Relaxed crystal structures

BiIrO4 (C2/c), relaxed in r2SCAN:
{"group": "C2/c", "cell": {"a": 11.905, "b": 4.839, "c": 5.367, "beta": 106.5}, "sites": [["Ir", "4c", 0.25, 0.25, 0], ["Bi", "4e", 0, 0.2499, 0.25], ["O", "8f", 0.1872, 0.0477, 0.6764], ["O", "8f", 0.0963, 0.407, 0.9655]]}

CaRuO4 (Cmcm), relaxed in r2SCAN:
{"group": "Cmcm", "cell": {"a": 3.762, "b": 15.09, "c": 5.411}, "sites": [["Ca", "4c", 0, 0.3071, 0.25], ["Ru", "4c", 0, 0.0866, 0.25], ["O", "4a", 0, 0, 0], ["O", "4c", 0, 0.5879, 0.25], ["O", "8f", 0, 0.1763, 0.009]]}

CaRuO4 (I41/a), relaxed in r2SCAN:
{"group": "I4_1/a", "origin": 2, "cell": {"a": 5.195, "c": 11.447}, "sites": [["Ca", "4b", 0, 0.25, 0.625], ["Ru", "4a", 0, 0.25, 0.125], ["O", "16f", 0.1513, 0.0042, 0.2084]]}
